Relaxed crystal structures

Ca5Sn3 (I4/mcm), relaxed in r2SCAN:
{"group": "I4/mcm", "cell": {"a": 8.137, "c": 15.467}, "sites": [["Ca", "4c", 0, 0, 0], ["Ca", "16l", 0.1773, 0.6773, 0.141], ["Sn", "4a", 0, 0, 0.25], ["Sn", "8h", 0.3757, 0.8757, 0]]}

LiCaSn (P-6m2), relaxed in r2SCAN:
{"group": "P-6m2", "cell": {"a": 4.902, "c": 10.809}, "sites": [["Li", "1a", 0, 0, 0], ["Li", "2h", "1/3", "2/3", 0.303], ["Ca", "1f", "2/3", "1/3", 0.5], ["Ca", "2i", "2/3", "1/3", 0.1672], ["Sn", "1c", "1/3", "2/3", 0], ["Sn", "2g", 0, 0, 0.3538]]}

CaRhSn2 (Cmcm), relaxed in r2SCAN:
{"group": "Cmcm", "cell": {"a": 4.374, "b": 10.903, "c": 7.452}, "sites": [["Ca", "4c", 0, 0.4336, 0.25], ["Rh", "4c", 0, 0.7095, 0.25], ["Sn", "8f", 0, 0.1455, 0.0476]]}

Ca5Sn3 (P63/mcm), relaxed in r2SCAN:
{"group": "P6_3/mcm", "cell": {"a": 9.347, "c": 6.825}, "sites": [["Ca", "4d", "1/3", "2/3", 0], ["Ca", "6g", 0.2734, 0, 0.25], ["Sn", "6g", 0.6168, 0, 0.25]]}

Ca5GaSn3 (P63/mcm), relaxed in r2SCAN:
{"group": "P6_3/mcm", "cell": {"a": 9.34, "c": 6.862}, "sites": [["Ca", "4d", "1/3", "2/3", 0], ["Ca", "6g", 0.2795, 0, 0.25], ["Sn", "6g", 0.6238, 0, 0.25], ["Ga", "2b", 0, 0, 0]]}

Ca2La2Sn3 (I213), relaxed in r2SCAN:
{"group": "I2_13", "cell": {"a": 9.723}, "sites": [["Ca", "8a", 0.0752, 0.0752, 0.0752], ["La", "8a", 0.3199, 0.3199, 0.3199], ["Sn", "12b", 0.3797, 0, 0.25]]}

Ca5Sn3 (I4/mcm), no spin, relaxed in r2SCAN:
{"group": "I4/mcm", "cell": {"a": 12.542, "c": 6.248}, "sites": [["Ca", "4b", 0, 0.5, 0.25], ["Ca", "16k", 0.0838, 0.2125, 0], ["Sn", "4a", 0, 0, 0.25], ["Sn", "8h", 0.1565, 0.6565, 0]]}

Ca5Sn3 (I4/mcm), relaxed in r2SCAN:
{"group": "I4/mcm", "cell": {"a": 12.542, "c": 6.251}, "sites": [["Ca", "4b", 0, 0.5, 0.25], ["Ca", "16k", 0.0838, 0.2124, 0], ["Sn", "4a", 0, 0, 0.25], ["Sn", "8h", 0.1564, 0.6564, 0]]}
